Relaxed structures from a DFT study of these cases:
- an N vacancy with added 2 H near the interface of SiO2 on GaN(1-100)
- an N vacancy near the interface of SiO2 on GaN(1-100)

They can include metastable forms and reference structures, such as a clean host or a free molecule. Learned potentials proposed many of the starting structures, and made any amorphous part.

A periodic cell (Ga80H6N79O70Si35, net moment 1 μB), relaxed in r2SCAN:
270
Lattice="12.7344 0 0 0 10.3688 0 -0.7418 0.9081 25.2844" pbc="T T T"
N 10.883 4.72 0.389
Ga 10.898 2.745 0.57
N 4.569 4.867 0.631
Ga 10.925 7.95 0.619
Ga 1.386 8.063 0.605
N 10.844 9.905 0.618
N 1.46 10.053 0.579
Ga 1.397 2.816 0.663
N 7.701 4.637 0.683
N 1.391 4.769 0.651
Ga 7.725 8.037 0.656
Ga 4.587 2.908 0.789
Ga 4.542 8.089 0.787
N 4.616 10.042 0.801
Ga 7.724 2.722 0.924
N 7.69 10.005 0.872
Ga 12.512 0.258 1.473
N 12.504 2.208 1.549
Ga 9.328 5.384 1.527
Ga 12.474 5.442 1.451
Ga 2.958 5.503 1.589
N 9.327 7.331 1.583
N 12.535 7.394 1.561
Ga 9.337 0.232 1.695
Ga 2.981 0.307 1.673
N 9.397 2.177 1.701
N 2.974 2.257 1.662
Ga 6.163 5.452 1.651
N 2.917 7.444 1.655
N 6.153 7.394 1.655
Ga 6.143 0.291 1.813
N 6.106 2.23 1.814
N 12.492 4.806 3.327
N 12.515 9.993 3.346
Ga 12.499 2.845 3.394
N 2.96 4.831 3.422
N 9.33 4.795 3.395
Ga 9.325 7.992 3.422
Ga 12.515 8.027 3.396
Ga 9.358 2.843 3.5
Ga 2.956 2.877 3.487
N 6.139 4.822 3.483
Ga 2.935 8.049 3.482
Ga 6.144 8.024 3.491
N 9.331 9.95 3.494
N 2.959 10.006 3.477
Ga 6.138 2.874 3.592
N 6.135 9.972 3.582
Ga 10.944 0.247 4.346
Ga 1.342 0.272 4.345
Ga 10.928 5.44 4.321
Ga 1.339 5.451 4.323
N 10.928 7.387 4.327
Ga 4.531 0.272 4.44
Ga 7.753 0.252 4.431
N 1.345 2.228 4.357
N 4.526 2.226 4.443
N 7.763 2.21 4.431
N 10.948 2.203 4.384
Ga 7.754 5.444 4.379
Ga 4.534 5.464 4.393
N 1.345 7.401 4.37
N 4.535 7.409 4.395
N 7.74 7.387 4.384
Ga 1.35 2.86 6.2
Ga 10.921 2.853 6.213
N 1.351 4.813 6.174
N 4.543 4.816 6.23
N 7.74 4.806 6.22
N 10.912 4.806 6.172
Ga 1.361 8.038 6.205
Ga 4.54 8.04 6.237
Ga 7.721 8.033 6.221
Ga 10.907 8.031 6.161
N 1.357 9.996 6.182
N 10.92 9.987 6.182
Ga 4.539 2.864 6.264
Ga 7.749 2.854 6.26
N 4.538 9.992 6.253
N 7.731 9.985 6.25
Ga 2.936 0.264 7.138
Ga 9.337 0.264 7.127
Ga 12.504 0.265 7.105
N 2.936 2.218 7.134
N 12.502 2.217 7.126
Ga 6.145 5.448 7.149
Ga 9.339 5.444 7.139
Ga 12.496 5.446 7.117
Ga 2.933 5.457 7.134
N 2.955 7.407 7.145
N 9.319 7.394 7.09
N 12.49 7.392 7.068
Ga 6.134 0.259 7.158
N 6.147 2.217 7.161
N 9.341 2.218 7.167
N 6.128 7.4 7.166
Ga -0.261 8.031 8.889
Ga 9.312 8.044 8.916
N -0.24 9.993 8.924
Ga -0.244 2.867 8.955
Ga 2.947 2.86 8.961
Ga 6.15 2.859 8.993
Ga 9.33 2.86 9.011
N -0.245 4.808 8.961
N 2.938 4.811 8.972
N 6.15 4.814 8.994
N 9.335 4.803 8.987
Ga 2.944 8.047 9.004
Ga 6.116 8.034 9.014
N 2.947 9.997 8.965
N 6.13 9.984 8.988
N 9.318 10.003 8.955
N 1.349 2.222 9.846
N 1.332 7.39 9.775
N 10.871 7.377 9.776
N 4.551 2.197 9.87
N 10.922 2.244 9.931
Ga 7.757 5.429 9.922
Ga 10.925 5.443 9.943
Ga 1.332 5.466 9.906
Ga 4.531 5.454 9.887
N 7.742 7.384 9.867
Ga 1.345 10.625 9.871
Ga 4.529 10.603 9.909
Ga 7.727 10.641 9.878
Ga 10.924 10.655 9.855
N 7.728 2.229 9.953
N 4.521 7.408 10.008
Ga 1.351 2.88 11.649
Ga 0.895 7.998 11.609
Ga 11.115 8.038 11.599
N 10.901 10.009 11.648
Ga 4.538 2.851 11.671
N 4.554 4.817 11.698
Ga 7.839 8.049 11.652
N 1.353 9.947 11.657
N 4.534 9.956 11.743
N 7.731 9.995 11.698
Ga 7.722 2.859 11.807
Ga 10.977 2.875 11.789
N 7.799 4.805 11.793
N 10.964 4.838 11.831
N 1.321 4.875 11.765
Ga 4.629 8.031 11.884
N 2.939 2.202 12.521
N -0.163 2.06 12.617
N 9.345 2.189 12.649
N 9.462 7.447 12.634
Ga -0.232 10.42 12.637
Ga 9.349 10.626 12.567
N 6.099 2.164 12.734
Ga 2.966 5.405 12.694
Ga 6.161 5.391 12.651
N 6.317 7.348 12.665
Ga 2.898 10.56 12.671
Ga 6.13 10.566 12.675
Ga 9.382 5.453 12.779
Ga -0.214 5.491 12.987
H 2.531 7.727 13.315
N 3.444 7.26 13.419
H 9.359 2.465 13.633
O -0.246 9.05 13.999
H 2.821 10.148 14.141
Si 2.889 2.822 14.168
O 2.826 4.411 14.185
O 5.956 4.447 14.194
Si 9.33 8.214 14.197
O 6.173 9.565 14.216
O 9.447 9.792 14.184
Si 0.045 2.623 14.251
Si 5.759 2.868 14.333
O -0.274 4.176 14.31
Si 6.495 8.001 14.298
Si 12.293 7.526 14.484
O 9.359 5.051 14.593
O 1.53 2.205 14.799
O 4.287 2.344 14.822
O 7.976 7.688 14.894
O 11.733 1.694 15.081
Si 3.931 7.363 15.149
O 10.59 7.607 15.137
O 5.516 7.075 15.19
O 6.71 2.251 15.454
O 3.836 8.849 15.826
H 10.359 6.975 15.875
O 0.164 7.141 15.929
Si 9.349 4.643 16.142
O 3.109 6.335 16.075
O 10.315 3.394 16.437
Si 11.35 2.185 16.566
O 7.918 4.177 16.717
Si 7.254 2.715 16.895
O 9.845 5.885 17.123
O 8.215 1.468 17.18
O -0.057 2.739 17.289
O 10.751 0.952 17.416
Si 3.998 9.159 17.416
Si 0.213 7.515 17.505
O 0.526 9.099 17.56
Si 2.937 6.386 17.697
O 2.886 10.297 17.731
O 6.236 2.877 18.123
O 1.377 6.557 18.099
O 5.388 9.639 18.102
Si 9.346 1.057 18.215
O 3.729 7.726 18.15
O 11.578 7.267 18.319
O 3.567 5.081 18.398
Si 1.496 9.981 18.501
Si 10.187 6.504 18.625
Si 0.424 2.498 18.809
O 8.989 10.023 18.853
O 0.797 0.948 19.017
O 1.677 3.434 19.052
O 8.983 7.487 19.054
O 9.453 2.256 19.3
O 4.141 2.695 19.524
Si 3.12 3.936 19.465
Si 5.739 2.486 19.605
O 1.851 9.031 19.731
Si 5.692 9.791 19.712
O 11.994 2.921 19.831
O 10.4 5.518 19.901
Si 8.59 8.839 19.854
O 6.098 0.963 19.977
O 6.987 8.888 20.129
Si 10.608 2.373 20.437
O 4.36 9.457 20.595
O 6.404 3.389 20.776
O 10.871 0.866 20.924
O 3.062 4.553 20.949
O 3.222 7.141 20.897
Si 2.929 8.716 20.874
O 8.135 5.329 21.14
O 5.413 5.769 21.218
O 9.489 8.996 21.204
Si 9.73 5.045 21.322
O 10.061 3.464 21.492
Si 6.663 4.781 21.55
Si 3.819 5.824 21.567
O 12.094 8.969 21.771
Si 10.738 9.874 21.79
O 2.096 9.111 22.188
O 10.326 5.759 22.68
Si 0.605 9.278 22.801
O 3.444 5.799 23.146
O 0.327 10.87 23.096
O 6.687 4.694 23.168
O 10.53 10.425 23.287
O 2.63 0.929 23.816
O 8.211 11.064 23.789
O 8.258 6.624 23.916
O 5.426 11.111 23.855
Si 9.864 6.476 24.078
O 5.615 6.84 24.101
Si 1.093 1.307 24.242
Si 6.886 5.88 24.243
O 0.542 8.423 24.163
Si 9.745 1.048 24.259
O 10.097 2.612 24.336
O 0.771 2.868 24.341
O 10.432 7.938 24.33
Si 4.028 6.651 24.376
H 7.02 8.757 24.431
Si 6.861 1.195 24.517
Si 4.03 1.337 24.479
O 4.079 2.934 24.525
O 3.472 8.134 24.503
O 6.967 2.766 24.643
H 0.684 6.024 24.973

A periodic cell (Ga80H6N79O70Si35, net moment 1 μB), relaxed in r2SCAN:
270
Lattice="12.7344 0 0 0 10.3688 0 -0.7418 0.9081 25.2844" pbc="T T T"
N 10.883 4.71 0.401
Ga 10.902 2.736 0.583
N 4.568 4.859 0.617
Ga 10.928 7.943 0.635
Ga 1.391 8.056 0.602
N 10.845 9.898 0.635
N 1.461 10.046 0.585
Ga 1.401 2.808 0.675
N 7.701 4.631 0.682
N 1.392 4.762 0.659
Ga 7.732 8.031 0.674
Ga 4.59 2.901 0.795
Ga 4.546 8.078 0.791
N 4.619 10.033 0.811
Ga 7.728 2.717 0.937
N 7.693 10.001 0.884
Ga 12.517 0.251 1.488
Ga 9.328 5.377 1.539
Ga 12.478 5.435 1.464
N 12.508 2.202 1.562
Ga 2.962 5.496 1.592
N 9.334 7.325 1.603
N 12.544 7.389 1.569
Ga 9.34 0.226 1.714
Ga 2.984 0.299 1.683
N 9.401 2.171 1.714
N 2.978 2.25 1.673
Ga 6.161 5.445 1.65
N 2.92 7.438 1.66
N 6.156 7.388 1.666
Ga 6.145 0.284 1.826
N 6.109 2.224 1.823
N 12.501 4.803 3.339
Ga 12.508 2.84 3.408
N 2.97 4.827 3.427
N 9.341 4.791 3.407
Ga 9.339 7.988 3.446
Ga 12.526 8.023 3.41
N 12.525 9.988 3.361
Ga 9.369 2.839 3.515
Ga 2.965 2.872 3.498
N 6.15 4.819 3.486
Ga 2.943 8.043 3.491
Ga 6.156 8.019 3.507
N 9.343 9.946 3.511
N 2.967 10.001 3.487
Ga 6.147 2.87 3.603
N 6.147 9.968 3.596
Ga 1.35 5.448 4.336
Ga 10.94 5.437 4.338
Ga 7.765 0.248 4.449
Ga 10.957 0.243 4.368
Ga 1.352 0.268 4.362
N 1.355 2.225 4.371
N 7.773 2.208 4.444
N 10.959 2.2 4.401
Ga 7.765 5.441 4.391
Ga 4.545 5.461 4.401
N 1.354 7.399 4.389
N 4.543 7.407 4.406
N 7.755 7.386 4.405
N 10.944 7.386 4.356
Ga 4.541 0.268 4.452
N 4.536 2.223 4.452
Ga 1.364 2.858 6.216
Ga 10.939 2.853 6.232
N 1.364 4.813 6.186
N 4.559 4.815 6.237
N 7.761 4.808 6.233
N 10.931 4.807 6.189
Ga 1.374 8.037 6.228
Ga 7.745 8.032 6.249
Ga 10.933 8.031 6.198
N 1.37 9.995 6.199
N 10.941 9.987 6.205
Ga 4.554 2.863 6.274
Ga 7.767 2.854 6.274
Ga 4.554 8.039 6.251
N 4.552 9.99 6.265
N 7.754 9.985 6.27
Ga 12.523 0.263 7.135
N 2.951 2.218 7.144
N 12.519 2.218 7.149
Ga 12.513 5.448 7.14
Ga 2.95 5.455 7.144
N 9.348 7.397 7.131
N 12.514 7.397 7.126
Ga 2.952 0.263 7.153
Ga 6.151 0.259 7.171
Ga 9.359 0.263 7.153
N 6.164 2.217 7.168
N 9.359 2.22 7.186
Ga 9.358 5.446 7.159
Ga 6.162 5.45 7.158
N 2.966 7.406 7.163
N 6.144 7.402 7.174
Ga -0.221 2.869 8.98
Ga 2.968 2.86 8.973
Ga 6.168 2.863 9.001
Ga 9.354 2.867 9.032
N -0.225 4.815 8.985
N 2.956 4.812 8.979
N 6.17 4.817 8.998
N 9.363 4.814 9.01
Ga -0.222 8.036 8.96
Ga 2.972 8.047 9.024
Ga 6.131 8.036 9.027
Ga 9.35 8.047 8.966
N -0.214 9.995 8.959
N 2.966 9.996 8.978
N 6.151 9.987 8.996
N 9.351 10.006 8.984
N 1.372 2.217 9.863
N 4.572 2.198 9.874
Ga 7.772 5.437 9.934
Ga 1.36 5.466 9.923
Ga 4.553 5.46 9.896
N 1.378 7.4 9.869
N 7.759 7.391 9.876
N 10.916 7.395 9.873
Ga 1.376 10.623 9.9
Ga 4.551 10.604 9.923
Ga 7.745 10.648 9.888
Ga 10.952 10.656 9.895
N 7.75 2.237 9.96
N 10.946 2.249 9.96
Ga 10.949 5.45 9.976
N 4.543 7.411 10.01
Ga 1.395 2.883 11.661
Ga 4.561 2.861 11.673
N 4.571 4.811 11.696
Ga 1.016 8.016 11.726
Ga 11.089 8.05 11.717
Ga 7.8 8.065 11.662
N 1.389 9.952 11.695
N 4.549 9.961 11.745
N 7.743 10.012 11.704
N 10.938 10.029 11.701
Ga 7.736 2.869 11.814
Ga 10.996 2.877 11.817
N 7.805 4.812 11.797
N 1.354 4.861 11.766
N 10.977 4.846 11.868
Ga 4.571 8.02 11.916
N 2.972 2.208 12.534
Ga 9.355 10.634 12.586
N -0.124 2.099 12.654
N 6.121 2.17 12.734
N 9.36 2.201 12.667
Ga 6.157 5.417 12.654
Ga 2.993 5.462 12.708
N 6.306 7.365 12.672
N 9.379 7.463 12.659
Ga -0.188 10.45 12.689
Ga 2.943 10.562 12.705
Ga 6.137 10.57 12.678
Ga 9.368 5.479 12.784
Ga -0.16 5.432 12.96
N 3.349 7.283 13.264
H 9.362 2.472 13.652
O -0.127 9.138 14.118
Si 2.934 2.836 14.173
O 2.839 4.42 14.177
O 6.004 4.46 14.197
Si 12.231 7.57 14.166
Si 9.26 8.226 14.225
O 6.162 9.584 14.224
O 9.408 9.803 14.204
H 2.851 10.242 14.186
Si 0.107 2.644 14.294
Si 5.8 2.882 14.326
Si 6.439 8.008 14.312
O -0.198 4.212 14.399
O 9.335 5.147 14.613
O 1.586 2.226 14.845
O 4.332 2.372 14.836
Si 3.791 7.409 14.944
O 7.917 7.705 14.948
O 11.807 1.686 15.102
O 10.596 7.672 15.11
O 5.392 7.116 15.154
O 6.766 2.264 15.44
H 0.463 6.083 15.717
O 3.731 8.87 15.721
H 10.411 6.948 15.751
O 2.971 6.393 15.941
O 0.092 6.977 15.854
Si 9.299 4.65 16.132
O 10.18 3.312 16.27
Si 11.275 2.184 16.533
O 7.875 4.22 16.745
Si 7.216 2.751 16.906
O 9.881 5.808 17.161
O 10.68 0.92 17.336
O 8.126 1.494 17.295
Si 3.968 9.145 17.299
O -0.25 2.867 17.352
O 0.551 9.03 17.412
Si 0.193 7.475 17.507
Si 2.926 6.372 17.566
O 2.874 10.294 17.668
O 1.347 6.476 18.006
O 3.68 7.716 18.048
O 5.362 9.608 18
O 6.143 2.947 18.083
Si 9.334 1.069 18.226
O 3.542 5.06 18.269
O 11.563 7.27 18.306
Si 1.473 9.961 18.388
Si 10.17 6.488 18.633
O 0.709 0.918 18.829
Si 0.384 2.496 18.788
O 1.684 3.383 18.949
O 9.012 10.044 18.898
O 8.977 7.493 19.038
O 9.559 2.296 19.262
Si 3.094 3.959 19.391
Si 5.712 2.506 19.573
O 4.117 2.731 19.555
O 1.79 9.024 19.646
Si 5.659 9.799 19.608
Si 8.565 8.839 19.849
O 6.078 0.969 19.867
O 10.409 5.534 19.926
O 12.084 2.867 19.959
O 6.95 8.897 20.06
Si 10.64 2.365 20.471
O 4.306 9.508 20.48
O 6.421 3.367 20.755
O 2.981 4.639 20.846
Si 2.892 8.749 20.794
O 3.245 7.191 20.857
O 10.812 0.846 20.952
O 8.13 5.321 21.138
O 5.391 5.731 21.182
O 9.444 8.969 21.222
Si 9.725 5.043 21.337
O 10.06 3.463 21.5
Si 6.653 4.763 21.536
Si 3.796 5.849 21.518
O 12.066 8.965 21.774
Si 10.696 9.849 21.81
O 2.062 9.145 22.111
O 10.325 5.751 22.693
Si 0.591 9.292 22.784
O 3.434 5.816 23.103
O 0.316 10.881 23.094
O 6.674 4.685 23.155
O 10.518 10.397 23.312
O 2.628 0.91 23.824
O 8.209 11.063 23.802
O 8.257 6.606 23.915
O 5.427 11.104 23.867
Si 9.862 6.465 24.093
O 5.612 6.826 24.087
O 0.562 8.437 24.147
Si 1.092 1.301 24.248
Si 6.882 5.865 24.239
Si 9.744 1.037 24.278
O 10.104 2.6 24.348
O 10.431 7.926 24.346
O 0.78 2.865 24.351
Si 4.023 6.644 24.355
H 7.031 8.74 24.449
Si 6.861 1.193 24.531
Si 4.027 1.325 24.488
O 4.071 2.922 24.53
O 3.475 8.13 24.499
O 6.965 2.766 24.652
H 0.683 6.012 24.979

A periodic cell (Ga80H6N79O70Si35, charge +3), relaxed in HSE06:
270
Lattice="12.7344 0 0 0 10.3688 0 -0.7418 0.9081 25.2844" pbc="T T T"
N 10.884 4.679 0.477
Ga 10.898 2.702 0.609
Ga 1.399 2.765 0.648
N 4.577 4.803 0.605
Ga 10.932 7.91 0.638
Ga 1.396 8.015 0.604
N 10.848 9.866 0.634
N 1.459 10.001 0.582
N 7.717 4.595 0.709
N 1.388 4.72 0.652
Ga 7.74 7.986 0.68
Ga 4.592 2.847 0.77
Ga 4.548 8.022 0.761
N 4.618 9.979 0.802
Ga 7.728 2.671 0.921
N 7.695 9.949 0.892
Ga 12.519 0.216 1.473
Ga 12.49 5.404 1.473
N 12.513 2.164 1.56
Ga 9.33 5.347 1.566
Ga 6.161 5.403 1.633
Ga 2.969 5.452 1.558
N 9.345 7.292 1.62
N 12.548 7.356 1.578
Ga 9.338 0.188 1.705
Ga 2.985 0.257 1.66
N 9.393 2.132 1.723
N 2.977 2.207 1.653
N 6.154 7.344 1.66
N 2.927 7.393 1.652
Ga 6.142 0.241 1.806
N 6.108 2.18 1.81
N 12.505 4.771 3.348
Ga 12.511 2.809 3.39
N 2.97 4.794 3.409
N 9.342 4.759 3.428
Ga 9.348 7.962 3.444
Ga 12.528 7.998 3.401
N 12.523 9.96 3.361
Ga 2.964 2.839 3.464
Ga 9.364 2.807 3.505
N 6.149 4.785 3.478
Ga 2.944 8.01 3.468
Ga 6.155 7.987 3.486
N 9.347 9.917 3.516
N 2.963 9.967 3.477
Ga 6.144 2.837 3.574
N 6.146 9.934 3.589
Ga 1.352 0.242 4.333
Ga 10.959 0.218 4.349
Ga 1.356 5.421 4.303
Ga 10.945 5.413 4.32
Ga 4.538 0.239 4.418
Ga 7.762 0.22 4.422
N 1.357 2.196 4.359
N 4.532 2.192 4.434
N 7.766 2.178 4.435
N 10.96 2.173 4.397
Ga 4.543 5.433 4.36
Ga 7.759 5.415 4.363
N 1.356 7.372 4.389
N 4.542 7.377 4.4
N 7.757 7.358 4.402
N 10.954 7.362 4.375
Ga 1.363 2.84 6.178
Ga 4.55 2.844 6.231
Ga 7.758 2.835 6.237
Ga 10.938 2.835 6.202
N 1.366 4.794 6.17
N 4.556 4.796 6.212
N 7.754 4.788 6.219
N 10.935 4.79 6.187
Ga 1.369 8.023 6.205
Ga 4.55 8.022 6.219
Ga 7.751 8.016 6.218
Ga 10.948 8.016 6.196
N 1.364 9.978 6.194
N 10.943 9.969 6.211
N 4.546 9.97 6.252
N 7.753 9.966 6.263
N 2.948 2.205 7.126
N 6.156 2.204 7.149
N 12.518 2.203 7.137
Ga 2.954 5.441 7.086
Ga 6.154 5.439 7.101
Ga 9.35 5.435 7.099
Ga 12.522 5.44 7.088
N 9.358 7.385 7.14
Ga 2.949 10.623 7.108
Ga 6.145 10.617 7.125
Ga 9.354 10.619 7.115
Ga 12.524 10.619 7.108
N 9.352 2.204 7.166
N -0.205 7.391 7.179
N 2.954 7.392 7.159
N 6.148 7.388 7.155
Ga -0.22 2.861 8.935
Ga 2.966 2.859 8.924
N 2.96 4.814 8.94
Ga 9.355 8.048 8.942
Ga 6.154 2.859 8.953
Ga 9.331 2.859 8.976
N -0.214 4.818 8.959
N 6.156 4.813 8.963
N 9.347 4.812 8.973
Ga -0.187 8.044 9
Ga 2.968 8.047 8.976
Ga 6.138 8.042 8.968
N -0.215 9.994 8.975
N 2.96 9.992 8.96
N 6.139 9.989 8.974
N 9.339 10 8.982
N 1.367 2.207 9.846
Ga 7.742 5.445 9.84
Ga 1.385 5.491 9.832
Ga 4.552 5.466 9.833
Ga 10.941 5.469 9.838
Ga 10.928 10.647 9.839
Ga 7.722 10.659 9.84
N 4.562 2.216 9.859
N 7.735 2.245 9.94
N 10.93 2.233 9.922
N 4.541 7.417 9.946
N 7.77 7.394 9.872
N 10.932 7.417 9.936
Ga 1.391 10.618 9.85
Ga 4.544 10.629 9.868
N 1.412 7.435 10.001
Ga 1.41 2.933 11.593
Ga 4.555 2.879 11.645
Ga 7.738 8.1 11.633
Ga 10.912 2.91 11.718
N 4.564 4.835 11.655
N 1.382 4.878 11.66
Ga 10.971 8.07 11.741
N 1.374 9.968 11.734
N 4.506 10.004 11.708
N 7.711 10.027 11.67
N 10.95 10.004 11.743
Ga 7.695 2.864 11.778
N 7.764 4.824 11.756
N 10.913 4.862 11.751
Ga 4.544 8.068 11.779
Ga 1.446 8.033 11.878
Ga 9.327 5.595 12.446
Ga -0.187 10.734 12.408
N 2.949 2.272 12.52
N 9.335 2.211 12.619
N -0.18 2.257 12.594
Ga -0.176 5.415 12.633
Ga 6.118 5.429 12.626
Ga 2.989 5.454 12.604
O -0.204 7.325 12.568
N 6.213 7.381 12.569
Ga 6.102 10.596 12.647
Ga 9.298 10.65 12.56
N 6.097 2.191 12.734
N 9.368 7.488 12.749
Ga 2.963 10.666 12.703
N 3.029 7.413 13.04
H 9.363 2.45 13.609
O 2.901 4.516 14.124
Si 0.028 2.872 14.233
Si 2.904 2.933 14.15
O -0.197 4.452 14.186
O 6.079 4.47 14.171
Si 6.23 8.002 14.209
O 6.006 9.578 14.163
O 9.179 9.86 14.175
H 2.767 10.319 14.181
Si 5.779 2.911 14.337
Si 9.069 8.289 14.328
H 0.372 9.996 14.45
H -0.386 9.943 14.494
O 1.491 2.399 14.759
O 4.288 2.436 14.813
Si 3.51 7.504 14.84
O 5.08 7.066 14.857
O 7.679 7.652 14.856
O 11.629 2.059 15.079
O 10.11 5.317 15.252
O 6.699 2.279 15.478
O 10.17 7.938 15.458
O 3.636 8.925 15.645
O 2.654 6.518 15.801
Si 10.741 6.604 16.051
O -0.469 6.811 16.368
O 8.133 4.08 16.619
Si 9.627 4.515 16.614
Si 11.508 2.085 16.695
Si 7.324 2.67 16.896
O 8.274 1.416 17.145
O 10.65 3.418 17.058
O 10.763 0.813 17.322
O 0.23 2.297 17.291
Si 3.922 9.098 17.257
Si 2.809 6.343 17.434
O 10.004 5.94 17.504
O 0.485 9.003 17.556
O 2.816 10.206 17.678
Si 0.115 7.451 17.771
O 3.713 7.605 17.871
O 3.434 4.967 17.988
O 5.314 9.559 17.956
O 1.335 6.477 18.104
Si 9.378 0.916 18.186
O 6.433 3.036 18.155
Si 1.505 9.834 18.536
O 11.617 7.388 18.822
O 9.006 9.856 18.761
Si 0.562 2.295 18.886
O 1.738 3.313 19.104
Si 10.277 6.574 19.131
O 0.898 0.763 19.239
O 9.499 2.067 19.314
Si 3.16 3.995 19.279
O 4.251 2.826 19.402
O 8.944 7.39 19.373
Si 5.816 2.529 19.57
O 1.903 8.762 19.645
Si 5.621 9.821 19.559
O 6.122 0.97 19.72
O 12.013 2.803 19.701
Si 8.51 8.862 19.933
O 6.899 8.925 20.057
O 10.537 5.435 20.191
Si 10.69 2.222 20.417
O 4.271 9.654 20.446
O 3.119 4.789 20.666
O 6.465 3.249 20.857
Si 2.976 8.74 20.855
O 11.019 11.103 20.875
O 3.594 7.291 20.995
O 5.558 5.656 21.184
O 8.25 5.1 21.265
O 9.389 9.102 21.268
O 10.188 3.261 21.535
Si 9.819 4.831 21.543
Si 3.976 5.845 21.512
Si 6.737 4.642 21.629
O 12.042 8.861 21.832
Si 10.74 9.835 21.834
O 2.051 9.106 22.102
Si 0.594 9.217 22.803
O 10.395 5.54 22.883
O 3.546 5.709 23.072
O 0.321 10.803 23.099
O 6.688 4.631 23.238
O 10.541 10.446 23.296
O 2.627 0.856 23.822
O 8.213 11.004 23.811
O 8.293 6.551 23.932
O 5.427 11.034 23.87
O 5.643 6.804 24.117
Si 1.092 1.244 24.239
Si 9.886 6.399 24.18
O 0.589 8.366 24.162
Si 9.731 1.024 24.287
O 0.766 2.803 24.338
Si 6.908 5.843 24.276
Si 4.052 6.575 24.339
O 10.058 2.589 24.372
O 10.45 7.869 24.366
Si 6.859 1.125 24.532
Si 4.029 1.268 24.477
O 4.076 2.86 24.518
O 3.471 8.045 24.486
H 7.072 8.691 24.453
O 6.961 2.693 24.659
H 0.667 5.98 24.976
